Relaxed structures: I4/mmm In(001) on Fd-3m YPt2(111)

12 cells of In(001) on 5 of YPt2(111), with [110] along [1-21]; the film is strained by −0.1% and −3.8% in the plane and +4.4% along its normal. The learned potential PET-MAD placed the film on the substrate, for up to three pairs of terminations. DFT then relaxed up to 6 Å on each side of the interface, with the rest of the substrate held and the rest of the film rigid, and the same atoms of each slab alone.

The interface (In60Pt60Y30), relaxed in r2SCAN+rVV10:
150
Lattice="0 9.348 0 -13.4927 -4.674 0 0 0 38.4" pbc="T T F"
Y -10.788 0 7.595
Y -5.391 0 7.595
Y -13.487 4.674 7.595
Y -8.09 4.674 7.595
Y -2.692 4.674 7.595
Pt -8.103 -1.567 7.945
Pt -10.802 3.107 7.945
Pt -5.405 3.107 7.945
Pt -0.008 3.107 7.945
Pt -2.706 7.782 7.945
Y -10.792 -3.118 8.732
Y -13.49 1.556 8.732
Y -8.093 1.556 8.732
Y -2.696 1.556 8.732
Y -5.395 6.23 8.732
Pt -13.488 -3.11 10.232
Pt -12.152 -0.775 10.227
Pt -9.447 -0.786 10.226
Pt -6.755 -0.775 10.227
Pt -4.05 -0.786 10.226
Pt -10.79 1.564 10.232
Pt -5.393 1.564 10.232
Pt -12.145 3.888 10.226
Pt -9.454 3.899 10.227
Pt -6.748 3.888 10.226
Pt -4.057 3.899 10.227
Pt -1.351 3.888 10.226
Pt -8.091 6.238 10.232
Pt -2.694 6.238 10.232
Pt -1.358 8.573 10.227
Y -10.793 -3.114 11.962
Y -13.491 1.56 11.962
Y -8.094 1.56 11.962
Y -2.697 1.56 11.962
Y -5.396 6.234 11.962
Pt -10.794 0 12.426
Pt -5.397 0 12.426
Pt 0 0 12.426
Pt -8.096 4.674 12.426
Pt -2.699 4.674 12.426
Y -8.096 -1.558 12.977
Y -10.794 3.116 12.977
Y -5.397 3.116 12.977
Y 0 3.116 12.977
Y -2.699 7.79 12.977
Pt -12.129 -3.902 14.614
Pt -10.794 -1.551 14.627
Pt -5.405 -1.553 14.637
Pt -12.127 0.781 14.643
Pt -9.438 0.776 14.601
Pt -6.734 0.785 14.646
Pt -4.038 0.773 14.594
Pt -1.332 0.785 14.624
Pt -13.487 3.118 14.635
Pt -8.094 3.122 14.621
Pt -2.7 3.124 14.592
Pt -6.736 5.443 14.625
Pt -1.34 5.448 14.584
Pt -9.428 5.459 14.61
Pt -4.03 5.463 14.592
Y -8.12 -1.56 16.287
Y -13.483 -1.534 16.296
Y -10.763 3.118 16.295
Y -5.402 3.14 16.303
Y -2.703 7.801 16.278
Pt -2.72 1.589 16.745
Pt -10.78 -3.134 16.783
Pt -8.138 1.568 16.794
Pt -5.344 6.192 16.784
Pt -0.06 6.198 16.789
Y -5.39 -0.017 17.609
Y -0.002 9.323 17.59
Y -10.781 0.041 17.748
Y -2.696 4.752 17.722
Y -8.112 4.692 17.758
Pt -12.166 -2.362 18.919
Pt -6.74 -2.303 18.873
Pt -2.704 0.031 18.901
Pt -6.707 2.296 18.93
Pt -12.153 2.375 18.893
Pt -4.033 2.401 18.922
Pt -1.335 2.364 18.891
Pt -9.436 -2.285 18.962
Pt -13.465 -0.004 19.017
Pt -8.076 0.006 18.973
Pt -9.453 2.378 19.018
Pt -10.806 4.688 18.993
Pt -5.448 4.676 19.012
Pt -4.044 7.049 18.982
Pt -1.356 7.057 18.978
In -0.168 0.939 20.904
In -5.086 0.976 20.943
In -2.606 3.523 21.027
In -11.674 -0.948 21.126
In -7.122 3.712 21.16
In -7.275 -1.338 21.315
In -9.246 0.978 21.301
In -11.354 3.275 21.314
In -9.491 5.712 21.268
In -0.37 6.023 21.331
In -2.665 8.1 21.276
In -4.841 5.902 21.352
In -2.603 1.233 23.357
In -11.694 -3.338 23.515
In -7.07 1.329 23.547
In -0.446 3.553 23.537
In -4.891 -0.997 23.624
In -4.791 3.509 23.564
In -0.342 8.352 23.616
In -9.39 -1.15 23.681
In -11.634 1.189 23.681
In -9.36 3.571 23.699
In -7.087 5.891 23.669
In -2.623 5.905 23.675
In -11.606 -1.127 26.028
In -7.108 -1.127 26.028
In -9.357 1.21 26.028
In -4.859 1.21 26.028
In -0.362 1.21 26.028
In -11.606 3.547 26.028
In -7.108 3.547 26.028
In -2.611 3.547 26.028
In -9.357 5.884 26.028
In -4.859 5.884 26.028
In -0.362 5.884 26.028
In -2.611 8.221 26.028
In -11.606 -3.47 28.444
In -9.357 -1.133 28.444
In -4.86 -1.133 28.444
In -11.606 1.205 28.444
In -7.109 1.204 28.444
In -2.611 1.204 28.444
In -9.357 3.542 28.444
In -4.86 3.541 28.444
In -0.362 3.542 28.444
In -7.109 5.878 28.444
In -2.611 5.878 28.444
In -0.362 8.216 28.444
In -11.606 -1.128 30.872
In -7.108 -1.128 30.872
In -9.357 1.209 30.872
In -4.859 1.209 30.872
In -0.362 1.209 30.872
In -11.606 3.546 30.872
In -7.108 3.546 30.872
In -2.611 3.546 30.872
In -9.357 5.883 30.872
In -4.859 5.883 30.872
In -0.362 5.883 30.872
In -2.611 8.22 30.872

The strained slab of I4/mmm In(001) alone (In60), relaxed in r2SCAN+rVV10:
60
Lattice="0 9.348 0 -13.4927 -4.674 0 0 0 23.04" pbc="T T F"
In -11.612 -1.145 6.678
In -7.114 -1.145 6.678
In -9.363 1.192 6.678
In -4.865 1.192 6.678
In -0.368 1.192 6.678
In -11.612 3.529 6.678
In -7.114 3.529 6.678
In -2.617 3.529 6.678
In -9.363 5.866 6.678
In -4.865 5.866 6.678
In -0.368 5.866 6.678
In -2.617 8.203 6.678
In -11.612 -3.484 9.105
In -9.363 -1.147 9.105
In -4.866 -1.147 9.105
In -11.612 1.19 9.105
In -7.114 1.19 9.105
In -2.617 1.19 9.105
In -9.363 3.527 9.105
In -4.866 3.527 9.105
In -0.368 3.527 9.105
In -7.114 5.864 9.105
In -2.617 5.864 9.105
In -0.368 8.201 9.105
In -11.611 -1.146 11.518
In -7.113 -1.146 11.518
In -9.362 1.191 11.518
In -4.864 1.191 11.518
In -0.367 1.191 11.518
In -11.611 3.528 11.518
In -7.113 3.528 11.518
In -2.616 3.528 11.518
In -9.362 5.865 11.518
In -4.864 5.865 11.518
In -0.367 5.865 11.518
In -2.616 8.202 11.518
In -11.611 -3.489 13.934
In -9.362 -1.151 13.934
In -4.865 -1.151 13.934
In -11.611 1.185 13.934
In -7.114 1.185 13.934
In -2.616 1.185 13.934
In -9.362 3.522 13.934
In -4.865 3.522 13.934
In -0.367 3.522 13.934
In -7.114 5.859 13.934
In -2.616 5.859 13.934
In -0.367 8.197 13.934
In -11.611 -1.147 16.362
In -7.113 -1.147 16.362
In -9.362 1.19 16.362
In -4.864 1.19 16.362
In -0.367 1.19 16.362
In -11.611 3.527 16.362
In -7.113 3.527 16.362
In -2.615 3.527 16.362
In -9.362 5.864 16.362
In -4.864 5.864 16.362
In -0.367 5.864 16.362
In -2.615 8.201 16.362

The interface (In60Pt60Y30), relaxed in r2SCAN+rVV10:
150
Lattice="0 9.348 0 -13.4927 -4.674 0 0 0 38.4" pbc="T T F"
Pt -12.117 -2.345 7.621
Pt -9.467 -2.347 7.62
Pt -8.096 0.034 7.627
Pt -2.699 0.035 7.627
Pt -12.166 2.327 7.62
Pt -9.419 2.329 7.621
Pt -6.769 2.327 7.62
Pt -4.022 2.329 7.621
Pt -1.372 2.327 7.62
Pt -10.795 4.708 7.627
Pt -5.397 4.708 7.627
Pt 0 4.708 7.627
Pt -6.72 7.003 7.621
Pt -4.07 7.001 7.62
Pt -1.323 7.003 7.621
Y -13.491 -4.671 8.731
Y -10.792 0.003 8.731
Y -5.395 0.002 8.731
Y -8.094 4.676 8.731
Y -2.696 4.676 8.731
Pt -8.097 -1.56 9.746
Pt -10.796 3.114 9.746
Pt -5.398 3.114 9.746
Pt -0.001 3.114 9.746
Pt -2.7 7.788 9.746
Y -10.793 -3.116 10.199
Y -8.094 1.558 10.199
Y -2.697 1.558 10.199
Y -5.396 6.232 10.199
Y 0.001 6.232 10.199
Pt -12.143 -0.779 11.899
Pt -9.445 -0.779 11.899
Pt -6.746 -0.779 11.899
Pt -4.048 -0.779 11.899
Pt -10.794 1.558 11.899
Pt -5.397 1.558 11.899
Pt 0 1.558 11.899
Pt -12.143 3.895 11.899
Pt -9.445 3.895 11.899
Pt -6.746 3.895 11.899
Pt -4.048 3.895 11.899
Pt -1.349 3.895 11.899
Pt -8.096 6.232 11.899
Pt -2.699 6.232 11.899
Pt -1.349 8.569 11.899
Y -10.794 -3.116 13.552
Y -8.096 1.558 13.552
Y -2.699 1.558 13.552
Y -5.397 6.232 13.552
Y 0 6.232 13.552
Pt -10.81 0.004 14.096
Pt -5.391 0.026 14.081
Pt -8.092 4.646 14.101
Pt -13.482 4.672 14.069
Pt -2.697 4.656 14.086
Y -8.104 -1.562 14.457
Y -5.398 3.116 14.536
Y 0.001 3.118 14.54
Y -2.694 7.787 14.481
Y -10.789 3.115 14.573
Pt -5.383 -1.556 16.243
Pt -1.346 0.8 16.248
Pt -12.11 -3.895 16.254
Pt -10.802 -1.576 16.302
Pt -12.149 0.761 16.348
Pt -9.445 0.79 16.287
Pt -6.743 0.809 16.291
Pt -4.037 0.803 16.302
Pt -13.457 3.093 16.252
Pt -2.712 3.122 16.329
Pt -9.446 5.453 16.3
Pt -6.723 5.455 16.29
Pt -4.056 5.469 16.276
Pt -1.337 5.455 16.272
Pt -8.099 3.112 16.36
Y -8.072 -1.512 17.532
Y -2.644 7.829 17.608
Y -5.422 3.082 17.749
Y -0.089 3.145 17.744
Y -10.721 2.991 17.832
Pt -10.785 -3.167 18.61
Pt -2.611 1.508 18.622
Pt -5.383 6.32 18.592
Pt -0.072 6.258 18.609
Pt -8.133 1.441 18.67
Y -13.402 4.658 18.712
Y -10.813 -0.19 18.925
Y -5.355 -0.04 18.882
Y -8.06 4.813 18.856
Y -2.815 4.782 18.858
In -7.954 -1.161 20.58
In -3.306 7.461 20.698
In -12.326 -2.386 20.837
In -6.798 2.407 20.833
In -3.884 2.468 20.807
In -0.359 4.69 20.829
In -9.625 1.781 21.031
In -12.568 2.632 20.958
In -10.427 4.77 20.959
In -5.704 5.247 21.017
In -1.511 0.79 21.159
In -5.437 -0.106 22.078
In -2.885 4.882 22.45
In -10.341 -0.953 22.56
In -8.164 6.158 23.025
In -1.357 7.701 23.284
In -12.214 -4.117 23.537
In -12.301 1.058 23.576
In -0.71 3.123 23.585
In -5.62 3.245 23.591
In -9.564 3.362 23.575
In -5.015 6.81 23.584
In -7.831 0.572 23.659
In -3.142 0.997 23.673
In -12.111 -1.739 25.974
In -7.614 -1.739 25.974
In -9.862 0.598 25.974
In -5.365 0.598 25.974
In -0.867 0.598 25.974
In -12.111 2.935 25.974
In -7.614 2.935 25.974
In -3.116 2.935 25.974
In -9.862 5.272 25.974
In -5.365 5.272 25.974
In -0.867 5.272 25.974
In -3.116 7.609 25.974
In -12.112 -4.082 28.39
In -9.863 -1.745 28.39
In -5.365 -1.745 28.39
In -12.112 0.592 28.39
In -7.614 0.592 28.39
In -3.116 0.592 28.39
In -9.863 2.929 28.39
In -5.365 2.929 28.39
In -0.868 2.929 28.39
In -7.614 5.266 28.39
In -3.116 5.266 28.39
In -0.868 7.603 28.39
In -12.111 -1.74 30.818
In -7.614 -1.74 30.818
In -9.862 0.597 30.818
In -5.365 0.597 30.818
In -0.867 0.597 30.818
In -12.111 2.933 30.818
In -7.614 2.933 30.818
In -3.116 2.933 30.818
In -9.862 5.271 30.818
In -5.365 5.271 30.818
In -0.867 5.271 30.818
In -3.116 7.607 30.818

The interface (In60Pt60Y30), relaxed in r2SCAN+rVV10:
150
Lattice="0 9.348 0 -13.4927 -4.674 0 0 0 38.4" pbc="T T F"
Pt -13.482 -1.541 7.324
Pt -8.085 -1.541 7.324
Pt -10.784 3.133 7.324
Pt -5.387 3.133 7.324
Pt -2.688 7.807 7.324
Y -10.804 -3.143 7.885
Y -8.105 1.531 7.885
Y -2.708 1.531 7.885
Y -5.407 6.205 7.885
Y -0.01 6.205 7.885
Pt -12.058 -0.969 9.575
Pt -6.661 -0.969 9.575
Pt -9.336 -0.617 9.569
Pt -3.939 -0.617 9.569
Pt -11.001 1.568 9.564
Pt -5.604 1.568 9.564
Pt -0.207 1.568 9.564
Pt -9.359 3.705 9.575
Pt -3.962 3.705 9.575
Pt -12.034 4.058 9.569
Pt -6.637 4.057 9.569
Pt -1.24 4.058 9.569
Pt -8.303 6.242 9.564
Pt -2.906 6.242 9.564
Pt -1.264 8.379 9.575
Y -10.792 -3.119 11.213
Y -13.491 1.555 11.213
Y -8.094 1.555 11.213
Y -2.697 1.555 11.213
Y -5.395 6.229 11.213
Pt -10.797 -0.001 11.726
Pt -5.4 -0.001 11.726
Pt -0.003 -0.001 11.726
Pt -8.098 4.673 11.726
Pt -2.701 4.673 11.726
Y -8.095 -1.561 12.271
Y -10.793 3.113 12.271
Y -5.396 3.113 12.271
Y 0.001 3.113 12.271
Y -2.697 7.787 12.271
Pt -12.143 -3.895 13.907
Pt -10.794 -1.558 13.907
Pt -5.397 -1.558 13.907
Pt -12.143 0.779 13.907
Pt -9.445 0.779 13.907
Pt -6.746 0.779 13.907
Pt -4.048 0.779 13.907
Pt -1.349 0.779 13.907
Pt -8.096 3.116 13.907
Pt -2.699 3.116 13.907
Pt -9.445 5.453 13.907
Pt -6.746 5.453 13.907
Pt -4.048 5.453 13.907
Pt -1.349 5.453 13.907
Pt 0 7.79 13.907
Y -13.471 -1.562 15.572
Y -8.082 -1.573 15.583
Y -10.766 3.104 15.577
Y -5.403 3.101 15.577
Y -2.701 7.787 15.574
Pt -10.787 -3.109 16.105
Pt -13.482 1.551 16.097
Pt -8.1 1.565 16.116
Pt -2.71 1.553 16.098
Pt -5.405 6.242 16.108
Y -13.473 4.663 16.52
Y -2.7 4.663 16.521
Y -10.77 -0.006 16.593
Y -5.399 -0.007 16.604
Y -8.083 4.672 16.618
Pt -12.13 -2.352 18.298
Pt -9.431 -2.339 18.307
Pt -13.452 -0.017 18.282
Pt -8.055 -0.026 18.293
Pt -2.664 -0.016 18.284
Pt -12.121 2.336 18.277
Pt -9.442 2.303 18.34
Pt -6.725 2.337 18.307
Pt -4.046 2.299 18.306
Pt -1.328 2.343 18.251
Pt -10.748 4.649 18.27
Pt -5.361 4.647 18.27
Pt -6.736 6.976 18.336
Pt -4.033 7.022 18.289
Pt -1.345 6.991 18.269
Y -13.488 4.668 19.656
Y -2.659 4.656 19.658
Y -10.815 -0.004 19.822
Y -5.331 -0.017 19.836
Y -8.083 4.663 19.848
In -8.082 -1.557 20.716
In -0.005 3.072 20.746
In -10.807 -3.148 20.815
In -8.067 1.536 20.762
In -2.643 1.581 20.809
In -10.816 3.137 20.77
In -5.355 3.122 20.764
In -5.343 6.181 20.798
In -0.01 6.251 20.795
In -2.652 7.75 20.753
In -13.256 -4.561 22.865
In -2.976 4.653 22.861
In -6.617 -0.095 23.336
In -9.638 -0.031 23.309
In -8.128 6.143 23.255
In -12.82 -0.151 23.417
In -3.487 -0.134 23.374
In -8.222 3.127 23.392
In -11.187 2.718 23.835
In -5.245 2.775 23.848
In -5.229 6.425 23.922
In -11.004 -2.832 23.984
In -1.311 6.994 23.98
In -1.532 2.278 24.066
In -12.71 -2.357 26.422
In -8.212 -2.357 26.422
In -10.461 -0.02 26.422
In -5.963 -0.02 26.422
In -1.466 -0.02 26.422
In -12.71 2.317 26.422
In -8.212 2.317 26.422
In -3.715 2.317 26.422
In -10.461 4.654 26.422
In -5.963 4.654 26.422
In -1.466 4.654 26.422
In -3.715 6.991 26.422
In -10.461 -2.363 28.837
In -12.71 -0.026 28.837
In -8.213 -0.026 28.837
In -3.715 -0.026 28.837
In -10.461 2.311 28.837
In -5.964 2.311 28.837
In -1.466 2.311 28.837
In -12.71 4.648 28.837
In -8.213 4.648 28.837
In -3.715 4.648 28.837
In -5.964 6.985 28.837
In -1.466 6.985 28.837
In -12.71 -2.358 31.265
In -8.212 -2.358 31.265
In -10.461 -0.021 31.265
In -5.963 -0.021 31.265
In -1.466 -0.021 31.265
In -12.71 2.316 31.265
In -8.212 2.316 31.265
In -3.715 2.316 31.265
In -10.461 4.653 31.265
In -5.963 4.653 31.265
In -1.466 4.653 31.265
In -3.715 6.99 31.265
